Relaxed structures from a DFT study of the coincidence interface of Mo(110) with Ti(0001)

They can include metastable forms and reference structures, such as a clean host or a free molecule. Learned potentials proposed many of the starting structures, and made any amorphous part.

A slab (Mo59Ti56), relaxed in r2SCAN with the first 14 atoms held:
115
Lattice="0 7.7175 0 -13.6428 0 0 0 0 28.9639" pbc="T T F"
Ti -4.548 0 22.965
Ti -7.471 0.551 22.965
Ti -10.395 1.103 22.965
Ti -13.318 1.654 22.965
Ti -2.599 2.205 22.965
Ti -5.522 2.756 22.965
Ti -8.446 3.308 22.965
Ti -11.369 3.859 22.965
Ti -0.65 4.41 22.965
Ti -3.573 4.961 22.965
Ti -6.497 5.513 22.965
Ti -9.42 6.064 22.965
Ti -12.343 6.615 22.965
Ti -1.624 7.166 22.965
Mo -11.04 0.236 7.302
Mo -8.3 0.241 7.301
Mo -5.554 0.243 7.295
Mo -2.833 0.237 7.324
Mo -0.112 0.241 7.328
Mo -11.934 2.808 7.317
Mo -9.208 2.811 7.301
Mo -6.467 2.812 7.296
Mo -3.738 2.81 7.309
Mo -1.019 2.812 7.327
Mo -12.852 5.384 7.317
Mo -10.128 5.383 7.299
Mo -7.391 5.386 7.298
Mo -4.656 5.387 7.309
Mo -1.926 5.382 7.325
Mo -10.115 1.531 9.429
Mo -7.383 1.521 9.41
Mo -4.658 1.535 9.44
Mo -11.034 4.095 9.43
Mo -8.297 4.1 9.415
Mo -5.557 4.103 9.419
Mo -11.932 6.663 9.45
Mo -9.21 6.678 9.415
Mo -6.476 6.668 9.419
Mo -3.745 6.682 9.447
Mo -12.843 1.515 9.457
Mo -1.927 1.528 9.46
Mo -2.832 4.106 9.452
Mo -0.112 4.091 9.458
Mo -1.017 6.67 9.463
Mo -8.296 0.238 11.628
Mo -9.188 2.784 11.646
Mo -6.519 2.864 11.648
Mo -7.398 5.408 11.636
Mo -11.01 0.192 11.677
Mo -0.108 0.224 11.708
Mo -5.582 0.289 11.661
Mo -2.843 0.26 11.699
Mo -11.915 2.776 11.694
Mo -3.758 2.841 11.683
Mo -1.017 2.809 11.712
Mo -10.072 5.331 11.661
Mo -12.836 5.358 11.694
Mo -4.674 5.422 11.677
Mo -1.933 5.392 11.709
Mo -10.998 3.976 13.819
Mo -5.593 4.222 13.804
Mo -6.484 6.772 13.846
Mo -12.829 1.432 13.903
Mo -10.099 1.424 13.861
Mo -7.428 1.625 13.864
Mo -1.945 1.56 13.901
Mo -4.702 1.652 13.858
Mo -0.096 4.045 13.902
Mo -2.862 4.166 13.896
Mo -11.895 6.553 13.871
Mo -9.15 6.561 13.858
Mo -1.018 6.654 13.903
Mo -3.771 6.775 13.887
Ti -6.808 3.556 15.979
Ti -9.777 4.624 15.989
Ti -0.058 0.106 16.148
Ti -2.922 0.39 16.138
Ti -5.788 0.809 16.124
Ti -11.751 2.449 16.127
Ti -1.005 2.782 16.148
Ti -3.901 3.076 16.126
Ti -12.712 5.142 16.131
Ti -1.955 5.444 16.145
Ti -4.833 5.759 16.103
Ti -10.845 7.408 16.131
Ti -7.792 6.582 16.235
Ti -8.867 1.673 16.258
Ti -8.446 3.476 18.318
Ti -7.417 0.6 18.426
Ti -13.28 1.706 18.442
Ti -2.558 2.146 18.431
Ti -5.519 2.72 18.377
Ti -11.31 3.962 18.407
Ti -0.592 4.413 18.444
Ti -3.506 4.895 18.43
Ti -6.43 5.47 18.391
Ti -9.477 6.184 18.397
Ti -1.581 7.142 18.45
Ti -4.508 7.644 18.409
Ti -10.436 1.198 18.459
Ti -12.337 6.688 18.455
Ti -2.943 0.498 20.818
Ti -5.851 1.048 20.814
Ti -8.781 1.641 20.806
Ti -11.726 2.192 20.822
Ti -1.008 2.718 20.82
Ti -3.922 3.254 20.81
Ti -6.835 3.808 20.787
Ti -9.761 4.388 20.792
Ti -12.683 4.931 20.814
Ti -1.962 5.47 20.82
Ti -4.891 6.008 20.807
Ti -7.813 6.571 20.799
Ti -10.733 7.144 20.821
Ti -0.019 7.692 20.818

A slab (Mo60Ti56), relaxed in r2SCAN with the first 14 atoms held:
116
Lattice="0 7.7175 0 -13.6428 0 0 0 0 28.9639" pbc="T T F"
Ti -4.548 0 22.965
Ti -7.471 0.551 22.965
Ti -10.395 1.103 22.965
Ti -13.318 1.654 22.965
Ti -2.599 2.205 22.965
Ti -5.522 2.756 22.965
Ti -8.446 3.308 22.965
Ti -11.369 3.859 22.965
Ti -0.65 4.41 22.965
Ti -3.573 4.961 22.965
Ti -6.497 5.513 22.965
Ti -9.42 6.064 22.965
Ti -12.343 6.615 22.965
Ti -1.624 7.166 22.965
Mo -11.147 0.495 7.249
Mo -8.409 0.494 7.245
Mo -9.321 3.067 7.244
Mo -10.235 5.641 7.246
Mo -7.497 5.637 7.247
Mo -5.675 0.489 7.262
Mo -2.952 0.492 7.276
Mo -0.233 0.498 7.267
Mo -12.058 3.069 7.253
Mo -6.586 3.063 7.254
Mo -3.859 3.065 7.274
Mo -1.139 3.069 7.273
Mo -12.968 5.642 7.26
Mo -4.768 5.634 7.269
Mo -2.046 5.639 7.276
Mo -12.966 1.777 9.391
Mo -10.234 1.783 9.367
Mo -7.495 1.782 9.371
Mo -4.767 1.787 9.401
Mo -2.045 1.776 9.412
Mo -0.231 4.345 9.401
Mo -11.147 4.355 9.371
Mo -8.406 4.352 9.366
Mo -5.676 4.361 9.392
Mo -2.952 4.353 9.412
Mo -12.057 6.925 9.379
Mo -9.319 6.925 9.366
Mo -6.585 6.931 9.381
Mo -3.858 6.929 9.408
Mo -1.138 6.918 9.408
Mo -11.131 0.473 11.597
Mo -8.422 0.515 11.589
Mo -5.686 0.511 11.633
Mo -0.22 0.478 11.648
Mo -12.038 3.04 11.621
Mo -9.324 3.075 11.578
Mo -6.599 3.091 11.621
Mo -12.95 5.617 11.637
Mo -10.225 5.63 11.581
Mo -7.513 5.667 11.61
Mo -4.777 5.653 11.649
Mo -2.954 0.496 11.662
Mo -3.866 3.076 11.658
Mo -1.131 3.054 11.659
Mo -2.043 5.633 11.663
Mo -12.957 1.69 13.833
Mo -10.222 1.771 13.836
Mo -7.486 1.854 13.791
Mo -11.137 4.311 13.822
Mo -8.402 4.393 13.817
Mo -5.69 4.445 13.844
Mo -12.055 6.852 13.808
Mo -9.312 6.944 13.834
Mo -6.59 7.019 13.817
Mo -2.045 1.755 13.876
Mo -4.78 1.853 13.858
Mo -0.219 4.27 13.858
Mo -2.959 4.362 13.876
Mo -1.133 6.867 13.869
Mo -3.871 6.968 13.869
Ti -0.103 0.204 16.127
Ti -2.963 0.512 16.136
Ti -5.818 0.809 16.108
Ti -8.742 1.427 16.133
Ti -11.821 2.447 16.116
Ti -1.059 2.895 16.138
Ti -3.917 3.173 16.136
Ti -6.777 3.515 16.087
Ti -12.789 5.209 16.111
Ti -2.011 5.569 16.137
Ti -4.87 5.845 16.129
Ti -7.753 6.277 16.096
Ti -9.802 4.368 16.2
Ti -10.831 7.303 16.15
Ti -7.419 0.492 18.39
Ti -10.429 1.242 18.391
Ti -13.311 1.735 18.436
Ti -2.562 2.179 18.443
Ti -5.484 2.665 18.413
Ti -8.401 3.316 18.389
Ti -11.426 3.985 18.43
Ti -0.63 4.467 18.439
Ti -3.53 4.903 18.437
Ti -6.46 5.422 18.399
Ti -9.417 6.162 18.384
Ti -12.366 6.721 18.435
Ti -1.594 7.183 18.443
Ti -4.502 7.639 18.428
Ti -2.949 0.509 20.821
Ti -5.866 1.043 20.812
Ti -8.786 1.606 20.795
Ti -11.713 2.185 20.811
Ti -0.999 2.731 20.817
Ti -3.922 3.257 20.819
Ti -6.837 3.798 20.808
Ti -9.762 4.378 20.8
Ti -12.695 4.944 20.82
Ti -1.976 5.479 20.819
Ti -4.895 6.007 20.815
Ti -7.81 6.559 20.801
Ti -10.736 7.146 20.804
Ti -0.028 7.697 20.82

A periodic cell (Mo90Ti56), relaxed in r2SCAN with the first 29 atoms held:
146
Lattice="0 7.7175 0 -13.6428 0 0 -0.4604 0.2847 22.5876" pbc="T T T"
Mo -0.166 0.347 1.107
Mo -8.37 0.403 1.118
Mo -2.907 0.445 1.098
Mo -5.632 0.487 1.149
Mo -11.991 2.884 1.138
Mo -9.275 2.952 1.129
Mo -3.823 3.047 1.105
Mo -1.078 2.95 1.098
Mo -12.896 5.467 1.119
Mo -7.461 5.573 1.125
Mo -4.734 5.638 1.119
Mo -1.992 5.556 1.095
Mo -11.099 0.325 1.171
Mo -6.542 3.032 1.151
Mo -10.187 5.498 1.158
Ti -10.35 1.197 21.443
Ti -8.291 3.053 21.362
Ti -3.414 4.653 21.447
Ti -9.329 5.986 21.355
Ti -4.371 7.329 21.447
Ti -7.268 7.845 21.432
Ti -13.25 1.733 21.461
Ti -2.463 1.993 21.451
Ti -5.329 2.304 21.459
Ti -11.328 4.028 21.471
Ti -0.557 4.403 21.453
Ti -6.286 5.035 21.457
Ti -12.299 6.763 21.478
Ti -1.512 7.059 21.454
Mo -12.911 1.676 3.326
Mo -4.727 1.709 3.327
Mo -1.997 1.693 3.308
Mo -11.082 4.237 3.342
Mo -5.639 4.286 3.334
Mo -2.907 4.272 3.309
Mo -0.177 4.252 3.315
Mo -11.999 6.815 3.337
Mo -3.816 6.849 3.317
Mo -1.088 6.83 3.311
Mo -10.168 1.666 3.357
Mo -7.456 1.705 3.371
Mo -8.36 4.265 3.379
Mo -9.262 6.821 3.374
Mo -6.549 6.858 3.351
Mo -11.099 0.402 5.564
Mo -8.357 0.406 5.567
Mo -5.622 0.408 5.566
Mo -2.904 0.409 5.555
Mo -0.185 0.398 5.552
Mo -12.007 2.97 5.556
Mo -9.273 2.98 5.569
Mo -6.53 2.978 5.568
Mo -3.809 2.986 5.558
Mo -1.093 2.974 5.552
Mo -12.917 5.54 5.552
Mo -7.442 5.549 5.568
Mo -10.187 5.551 5.569
Mo -4.715 5.557 5.561
Mo -1.998 5.55 5.553
Mo -12.921 1.687 7.792
Mo -10.185 1.689 7.79
Mo -7.444 1.693 7.794
Mo -4.715 1.696 7.806
Mo -1.996 1.685 7.802
Mo -11.1 4.263 7.79
Mo -8.355 4.261 7.789
Mo -5.626 4.272 7.805
Mo -2.902 4.261 7.804
Mo -0.185 4.255 7.796
Mo -12.013 6.834 7.789
Mo -9.269 6.832 7.789
Mo -6.535 6.843 7.802
Mo -3.807 6.837 7.805
Mo -1.091 6.826 7.8
Mo -13.816 0.385 10.031
Mo -11.087 0.39 9.986
Mo -8.374 0.429 10.002
Mo -5.631 0.418 10.032
Mo -2.903 0.401 10.05
Mo -11.994 2.955 10.005
Mo -9.281 2.992 9.984
Mo -6.543 2.996 10.021
Mo -3.812 2.982 10.047
Mo -1.084 2.963 10.04
Mo -12.904 5.525 10.022
Mo -10.183 5.548 9.979
Mo -1.993 5.539 10.048
Mo -7.46 5.575 10.016
Mo -4.723 5.56 10.043
Mo -12.911 1.609 12.207
Mo -10.173 1.693 12.24
Mo -7.445 1.771 12.188
Mo -13.809 4.174 12.237
Mo -11.081 4.24 12.233
Mo -8.355 4.316 12.197
Mo -5.646 4.344 12.239
Mo -12 6.782 12.208
Mo -9.268 6.861 12.227
Mo -6.552 6.928 12.221
Mo -1.993 1.648 12.259
Mo -4.733 1.746 12.251
Mo -2.907 4.254 12.262
Mo -1.077 6.763 12.253
Mo -3.822 6.86 12.26
Ti -2.895 0.381 14.495
Ti -5.751 0.64 14.485
Ti -8.648 1.164 14.499
Ti -11.73 2.234 14.517
Ti -0.986 2.761 14.497
Ti -3.845 3.033 14.492
Ti -6.702 3.327 14.468
Ti -12.713 5.052 14.489
Ti -1.944 5.438 14.499
Ti -4.801 5.689 14.492
Ti -7.671 6.058 14.473
Ti -13.672 7.785 14.486
Ti -9.665 4.088 14.584
Ti -10.705 7.022 14.587
Ti -7.329 0.248 16.784
Ti -10.341 1.082 16.808
Ti -13.246 1.589 16.825
Ti -2.474 2.01 16.817
Ti -5.371 2.446 16.791
Ti -8.288 3.064 16.8
Ti -11.358 3.845 16.814
Ti -0.553 4.314 16.819
Ti -3.441 4.711 16.818
Ti -6.361 5.19 16.779
Ti -9.308 5.947 16.818
Ti -12.32 6.581 16.826
Ti -1.511 7.029 16.813
Ti -4.405 7.429 16.81
Ti -2.883 0.362 19.128
Ti -5.755 0.782 19.12
Ti -8.655 1.284 19.138
Ti -0.952 2.659 19.136
Ti -3.846 3.061 19.132
Ti -6.683 3.506 19.119
Ti -9.687 4.13 19.126
Ti -1.915 5.378 19.127
Ti -4.803 5.774 19.126
Ti -7.639 6.242 19.13
Ti -10.711 7.016 19.144
Ti -11.672 2.118 19.16
Ti -12.637 4.896 19.166
Ti -13.628 7.642 19.155

A periodic cell (Mo89Ti56), relaxed in r2SCAN with the first 29 atoms held:
145
Lattice="0 7.7175 0 -13.6428 0 0 -0.4604 0.2847 22.5876" pbc="T T T"
Mo -0.166 0.347 1.107
Mo -8.37 0.403 1.118
Mo -2.907 0.445 1.098
Mo -5.632 0.487 1.149
Mo -11.991 2.884 1.138
Mo -9.275 2.952 1.129
Mo -3.823 3.047 1.105
Mo -1.078 2.95 1.098
Mo -12.896 5.467 1.119
Mo -7.461 5.573 1.125
Mo -4.734 5.638 1.119
Mo -1.992 5.556 1.095
Mo -11.099 0.325 1.171
Mo -6.542 3.032 1.151
Mo -10.187 5.498 1.158
Ti -10.35 1.197 21.443
Ti -8.291 3.053 21.362
Ti -3.414 4.653 21.447
Ti -9.329 5.986 21.355
Ti -4.371 7.329 21.447
Ti -7.268 7.845 21.432
Ti -13.25 1.733 21.461
Ti -2.463 1.993 21.451
Ti -5.329 2.304 21.459
Ti -11.328 4.028 21.471
Ti -0.557 4.403 21.453
Ti -6.286 5.035 21.457
Ti -12.299 6.763 21.478
Ti -1.512 7.059 21.454
Mo -12.91 1.681 3.33
Mo -4.726 1.715 3.33
Mo -1.998 1.699 3.309
Mo -11.081 4.243 3.345
Mo -5.64 4.294 3.341
Mo -2.906 4.277 3.315
Mo -0.177 4.256 3.318
Mo -11.998 6.821 3.338
Mo -1.088 6.836 3.315
Mo -3.817 6.854 3.32
Mo -10.169 1.675 3.36
Mo -7.456 1.712 3.376
Mo -8.36 4.273 3.382
Mo -9.263 6.829 3.379
Mo -6.548 6.864 3.354
Mo -11.099 0.414 5.575
Mo -8.357 0.42 5.57
Mo -5.622 0.419 5.575
Mo -2.903 0.42 5.563
Mo -0.185 0.407 5.554
Mo -12.006 2.982 5.566
Mo -9.273 2.993 5.575
Mo -6.53 2.992 5.575
Mo -3.81 2.995 5.566
Mo -1.089 2.98 5.561
Mo -12.917 5.551 5.558
Mo -10.189 5.563 5.577
Mo -7.445 5.566 5.579
Mo -4.715 5.569 5.569
Mo -1.999 5.56 5.558
Mo -12.913 1.711 7.805
Mo -10.184 1.702 7.793
Mo -7.454 1.713 7.809
Mo -4.716 1.714 7.814
Mo -1.992 1.7 7.813
Mo -11.1 4.281 7.799
Mo -8.355 4.281 7.795
Mo -5.626 4.29 7.814
Mo -2.9 4.276 7.813
Mo -0.186 4.275 7.798
Mo -9.276 6.846 7.802
Mo -1.081 6.845 7.812
Mo -12.012 6.854 7.797
Mo -6.539 6.864 7.812
Mo -3.807 6.855 7.814
Mo -13.811 0.387 10.039
Mo -11.094 0.414 9.995
Mo -8.378 0.471 10.014
Mo -5.632 0.451 10.045
Mo -11.987 2.965 10.014
Mo -9.312 3.04 10.001
Mo -6.547 3.025 10.028
Mo -12.877 5.519 10.032
Mo -10.192 5.581 10.002
Mo -7.466 5.613 10.028
Mo -1.989 5.554 10.049
Mo -2.903 0.419 10.059
Mo -3.81 3.003 10.059
Mo -1.07 2.972 10.054
Mo -4.725 5.583 10.055
Mo -8.363 4.398 12.15
Mo -12.884 1.628 12.23
Mo -10.216 1.787 12.237
Mo -7.49 1.837 12.197
Mo -13.784 4.184 12.196
Mo -5.657 4.373 12.245
Mo -11.962 6.755 12.214
Mo -1.048 6.767 12.243
Mo -9.29 6.931 12.219
Mo -6.569 6.977 12.232
Mo -1.981 1.651 12.261
Mo -4.744 1.772 12.252
Mo -2.895 4.264 12.258
Mo -3.817 6.872 12.256
Ti -9.688 3.941 14.294
Ti -12.65 5.003 14.389
Ti -2.885 0.376 14.483
Ti -5.752 0.635 14.473
Ti -8.631 1.113 14.484
Ti -0.935 2.752 14.468
Ti -3.829 3.039 14.483
Ti -6.726 3.329 14.463
Ti -1.905 5.424 14.472
Ti -4.783 5.693 14.477
Ti -7.668 6.024 14.458
Ti -13.673 7.739 14.485
Ti -11.701 2.059 14.621
Ti -10.668 6.969 14.608
Ti -8.364 3.061 16.729
Ti -11.293 3.844 16.705
Ti -7.344 0.237 16.771
Ti -10.276 0.984 16.837
Ti -13.264 1.549 16.836
Ti -2.462 2.006 16.804
Ti -5.382 2.424 16.782
Ti -0.514 4.287 16.789
Ti -3.423 4.705 16.809
Ti -6.326 5.183 16.785
Ti -9.281 5.831 16.776
Ti -12.325 6.549 16.802
Ti -1.519 7.006 16.815
Ti -4.408 7.424 16.806
Ti -2.877 0.353 19.117
Ti -5.752 0.765 19.118
Ti -8.639 1.293 19.148
Ti -0.955 2.646 19.134
Ti -3.853 3.051 19.119
Ti -6.703 3.497 19.1
Ti -9.672 4.106 19.109
Ti -12.619 4.866 19.138
Ti -1.899 5.356 19.114
Ti -4.79 5.768 19.124
Ti -7.653 6.239 19.119
Ti -10.686 6.972 19.136
Ti -11.664 2.106 19.152
Ti -13.611 7.622 19.154

A periodic cell (Mo89Ti56), relaxed in r2SCAN with the first 29 atoms held:
145
Lattice="0 7.7175 0 -13.6428 0 0 -0.4604 0.2847 22.5876" pbc="T T T"
Mo -0.166 0.347 1.107
Mo -8.37 0.403 1.118
Mo -2.907 0.445 1.098
Mo -5.632 0.487 1.149
Mo -11.991 2.884 1.138
Mo -9.275 2.952 1.129
Mo -3.823 3.047 1.105
Mo -1.078 2.95 1.098
Mo -12.896 5.467 1.119
Mo -7.461 5.573 1.125
Mo -4.734 5.638 1.119
Mo -1.992 5.556 1.095
Mo -11.099 0.325 1.171
Mo -6.542 3.032 1.151
Mo -10.187 5.498 1.158
Ti -10.35 1.197 21.443
Ti -8.291 3.053 21.362
Ti -3.414 4.653 21.447
Ti -9.329 5.986 21.355
Ti -4.371 7.329 21.447
Ti -7.268 7.845 21.432
Ti -13.25 1.733 21.461
Ti -2.463 1.993 21.451
Ti -5.329 2.304 21.459
Ti -11.328 4.028 21.471
Ti -0.557 4.403 21.453
Ti -6.286 5.035 21.457
Ti -12.299 6.763 21.478
Ti -1.512 7.059 21.454
Mo -12.91 1.677 3.33
Mo -4.728 1.71 3.333
Mo -1.996 1.693 3.314
Mo -11.08 4.237 3.345
Mo -5.638 4.287 3.336
Mo -2.908 4.273 3.313
Mo -0.177 4.253 3.32
Mo -11.998 6.815 3.342
Mo -1.089 6.832 3.313
Mo -3.816 6.851 3.321
Mo -10.168 1.667 3.361
Mo -7.457 1.708 3.375
Mo -8.361 4.267 3.383
Mo -9.263 6.823 3.377
Mo -6.549 6.859 3.357
Mo -11.096 0.404 5.574
Mo -8.358 0.409 5.575
Mo -5.621 0.412 5.572
Mo -2.904 0.41 5.563
Mo -0.18 0.395 5.562
Mo -12.007 2.971 5.564
Mo -9.275 2.982 5.579
Mo -6.534 2.985 5.579
Mo -3.809 2.989 5.566
Mo -1.093 2.975 5.559
Mo -12.917 5.54 5.556
Mo -10.186 5.553 5.58
Mo -7.442 5.553 5.572
Mo -4.716 5.559 5.57
Mo -1.997 5.552 5.562
Mo -12.921 1.689 7.797
Mo -10.185 1.693 7.802
Mo -7.444 1.697 7.8
Mo -4.717 1.701 7.814
Mo -1.994 1.686 7.811
Mo -11.1 4.268 7.797
Mo -8.363 4.261 7.804
Mo -5.63 4.277 7.815
Mo -2.901 4.265 7.813
Mo -0.175 4.258 7.809
Mo -12.004 6.842 7.805
Mo -9.27 6.833 7.796
Mo -6.544 6.847 7.815
Mo -3.809 6.842 7.814
Mo -1.086 6.828 7.811
Mo -13.804 0.377 10.047
Mo -11.077 0.384 10.011
Mo -5.638 0.432 10.037
Mo -8.4 0.457 10.014
Mo -11.966 2.933 10.019
Mo -9.287 3.002 10.007
Mo -6.554 3.015 10.037
Mo -1.08 2.958 10.043
Mo -12.901 5.511 10.03
Mo -10.184 5.552 9.995
Mo -7.464 5.597 10.025
Mo -2.9 0.405 10.061
Mo -3.815 2.986 10.058
Mo -1.993 5.539 10.057
Mo -4.723 5.571 10.052
Mo -12.888 1.584 12.177
Mo -7.472 1.807 12.162
Mo -13.777 4.157 12.232
Mo -11.044 4.184 12.229
Mo -8.382 4.349 12.216
Mo -5.658 4.366 12.241
Mo -11.978 6.758 12.223
Mo -9.306 6.924 12.229
Mo -6.587 6.958 12.218
Mo -1.979 1.646 12.258
Mo -4.745 1.759 12.252
Mo -2.9 4.252 12.258
Mo -1.067 6.751 12.258
Mo -3.829 6.873 12.256
Ti -8.683 1.129 14.338
Ti -11.657 2.244 14.35
Ti -6.717 3.329 14.448
Ti -2.888 0.384 14.483
Ti -5.78 0.652 14.467
Ti -0.951 2.759 14.474
Ti -3.837 3.04 14.479
Ti -12.728 5.034 14.488
Ti -1.941 5.433 14.485
Ti -4.805 5.692 14.475
Ti -7.67 6.096 14.484
Ti -13.631 7.79 14.473
Ti -9.666 4.177 14.632
Ti -10.731 6.992 14.638
Ti -7.38 0.281 16.75
Ti -10.335 1.112 16.71
Ti -13.198 1.589 16.784
Ti -2.462 2.011 16.804
Ti -5.357 2.457 16.787
Ti -8.284 3.042 16.787
Ti -11.374 3.821 16.786
Ti -0.57 4.311 16.823
Ti -3.448 4.724 16.811
Ti -6.371 5.201 16.768
Ti -9.291 5.933 16.84
Ti -12.325 6.554 16.836
Ti -1.508 7.034 16.8
Ti -4.423 7.432 16.793
Ti -2.892 0.36 19.117
Ti -5.766 0.785 19.105
Ti -8.662 1.284 19.125
Ti -11.665 2.107 19.135
Ti -0.942 2.646 19.122
Ti -3.837 3.065 19.124
Ti -6.691 3.509 19.108
Ti -9.688 4.123 19.123
Ti -1.915 5.379 19.119
Ti -4.804 5.772 19.121
Ti -7.631 6.25 19.133
Ti -10.71 7.032 19.142
Ti -13.635 7.642 19.148
Ti -12.629 4.889 19.165

A periodic cell (Mo89Ti56), relaxed in r2SCAN with the first 29 atoms held:
145
Lattice="0 7.7175 0 -13.6428 0 0 -0.4604 0.2847 22.5876" pbc="T T T"
Mo -0.166 0.347 1.107
Mo -8.37 0.403 1.118
Mo -2.907 0.445 1.098
Mo -5.632 0.487 1.149
Mo -11.991 2.884 1.138
Mo -9.275 2.952 1.129
Mo -3.823 3.047 1.105
Mo -1.078 2.95 1.098
Mo -12.896 5.467 1.119
Mo -7.461 5.573 1.125
Mo -4.734 5.638 1.119
Mo -1.992 5.556 1.095
Mo -11.099 0.325 1.171
Mo -6.542 3.032 1.151
Mo -10.187 5.498 1.158
Ti -10.35 1.197 21.443
Ti -8.291 3.053 21.362
Ti -3.414 4.653 21.447
Ti -9.329 5.986 21.355
Ti -4.371 7.329 21.447
Ti -7.268 7.845 21.432
Ti -13.25 1.733 21.461
Ti -2.463 1.993 21.451
Ti -5.329 2.304 21.459
Ti -11.328 4.028 21.471
Ti -0.557 4.403 21.453
Ti -6.286 5.035 21.457
Ti -12.299 6.763 21.478
Ti -1.512 7.059 21.454
Mo -12.914 1.68 3.325
Mo -4.73 1.714 3.327
Mo -2 1.697 3.312
Mo -11.084 4.243 3.343
Mo -5.641 4.293 3.337
Mo -2.911 4.277 3.308
Mo -0.18 4.256 3.317
Mo -12.002 6.821 3.34
Mo -1.091 6.834 3.313
Mo -3.818 6.853 3.322
Mo -10.171 1.673 3.362
Mo -7.457 1.711 3.373
Mo -8.362 4.271 3.381
Mo -9.264 6.827 3.377
Mo -6.551 6.865 3.355
Mo -11.103 0.412 5.57
Mo -8.362 0.417 5.575
Mo -5.626 0.418 5.573
Mo -2.912 0.42 5.557
Mo -0.19 0.41 5.558
Mo -12.013 2.983 5.566
Mo -9.276 2.99 5.57
Mo -6.535 2.988 5.576
Mo -3.815 2.996 5.563
Mo -1.1 2.985 5.553
Mo -12.922 5.551 5.558
Mo -10.19 5.562 5.574
Mo -7.445 5.56 5.575
Mo -4.721 5.568 5.565
Mo -2.001 5.561 5.561
Mo -12.931 1.706 7.792
Mo -10.192 1.701 7.796
Mo -7.454 1.709 7.804
Mo -4.723 1.71 7.813
Mo -2.001 1.701 7.812
Mo -11.1 4.278 7.79
Mo -8.365 4.281 7.798
Mo -5.632 4.283 7.816
Mo -2.912 4.277 7.811
Mo -0.191 4.281 7.805
Mo -9.275 6.847 7.797
Mo -1.102 6.846 7.8
Mo -12.019 6.852 7.795
Mo -6.544 6.86 7.812
Mo -3.816 6.851 7.817
Mo -11.097 0.415 9.998
Mo -8.379 0.448 10.022
Mo -12.01 2.984 9.984
Mo -9.285 3.015 9.985
Mo -6.551 3.01 10.032
Mo -1.1 2.985 10.039
Mo -12.917 5.543 10.014
Mo -10.207 5.598 10.016
Mo -7.466 5.585 10.023
Mo -13.814 0.389 10.05
Mo -5.65 0.436 10.054
Mo -2.917 0.421 10.051
Mo -3.824 2.997 10.057
Mo -4.733 5.581 10.055
Mo -1.996 5.553 10.058
Mo -12.947 1.665 12.186
Mo -10.193 1.717 12.207
Mo -7.498 1.799 12.239
Mo -11.1 4.223 12.203
Mo -8.366 4.35 12.18
Mo -1.084 6.796 12.246
Mo -9.262 6.851 12.246
Mo -6.596 6.935 12.25
Mo -4.756 1.744 12.264
Mo -2.006 1.67 12.263
Mo -13.792 4.215 12.257
Mo -5.657 4.346 12.253
Mo -2.914 4.266 12.27
Ti -11.96 6.871 12.326
Mo -3.826 6.867 12.263
Ti -9.6 3.722 14.445
Ti -2.891 0.379 14.496
Ti -5.767 0.597 14.499
Ti -8.683 0.876 14.454
Ti -11.807 2.196 14.511
Ti -0.989 2.773 14.508
Ti -3.847 3.024 14.488
Ti -6.71 3.241 14.474
Ti -12.572 5.001 14.503
Ti -1.899 5.45 14.491
Ti -4.782 5.669 14.489
Ti -7.623 5.932 14.46
Ti -13.698 7.824 14.461
Ti -12.237 6.594 16.748
Ti -13.25 1.574 16.846
Ti -2.466 2.001 16.82
Ti -5.342 2.412 16.807
Ti -8.269 2.952 16.765
Ti -11.311 3.776 16.843
Ti -0.497 4.328 16.796
Ti -3.4 4.686 16.809
Ti -6.344 5.133 16.788
Ti -9.287 5.852 16.822
Ti -1.476 7.014 16.815
Ti -4.382 7.39 16.815
Ti -7.34 7.884 16.79
Ti -10.318 1.053 16.906
Ti -10.694 6.936 19.045
Ti -2.862 0.353 19.116
Ti -5.746 0.756 19.116
Ti -8.635 1.259 19.134
Ti -0.944 2.653 19.127
Ti -3.843 3.047 19.137
Ti -6.684 3.473 19.119
Ti -9.651 4.071 19.095
Ti -12.631 4.901 19.148
Ti -1.914 5.36 19.122
Ti -4.796 5.751 19.119
Ti -7.645 6.208 19.125
Ti -13.591 7.616 19.139
Ti -11.692 2.101 19.171
